Relaxed surfaces of TiPtO4 (I41md)

Miller indices refer to the conventional cell with roughly a = 6.5 Å, c = 6.1 Å. A slab's termination, or an adsorbate's site, needn't be the most stable one. Unless it was free, the lattice is the bulk crystal's, which may come from another functional.

A (100) slab (32 O, 8 Pt and 8 Ti atoms), relaxed in r2SCAN:
48
Lattice="6.0862 0 0 0 6.4968 0 0 0 26.9764" pbc="T T F"
O 1.488 0 7.282
O 4.576 0 7.283
Ti 6.077 0 8.27
Pt 3.026 0 8.543
O 0.041 2.027 8.548
O 2.955 2.001 8.458
O 0.041 4.47 8.548
O 2.955 4.496 8.458
Pt 4.53 3.248 8.653
Ti 1.465 3.248 8.828
O 1.445 0 9.815
O 4.595 0 9.812
O 1.591 3.248 10.634
O 4.554 3.248 10.604
Ti 4.555 0 11.62
Pt 1.567 0 11.786
O 3.112 1.291 11.821
O 6.064 1.253 11.845
O 3.112 5.206 11.821
O 6.064 5.244 11.845
Pt 0.037 3.248 11.859
Ti 3.036 3.248 12.086
O 1.564 3.248 13.159
O 4.574 3.248 13.154
O 1.531 0 13.822
O 4.607 0 13.817
Ti 6.079 0 14.891
Pt 3.08 0 15.117
O 3.021 1.995 15.132
O 3.021 4.501 15.132
O 0.069 1.957 15.155
Pt 4.61 3.248 15.19
O 0.069 4.539 15.155
Ti 1.512 3.248 15.356
O 4.634 0 16.343
O 1.511 0 16.372
O 1.552 3.248 17.165
O 4.488 3.248 17.162
Ti 4.508 0 18.149
Pt 1.487 0 18.323
O 3.084 1.222 18.428
Pt 6.069 3.248 18.434
O 3.084 5.275 18.428
O 5.998 1.247 18.519
O 5.998 5.249 18.519
Ti 3.034 3.248 18.706
O 1.533 3.248 19.694
O 4.531 3.248 19.694
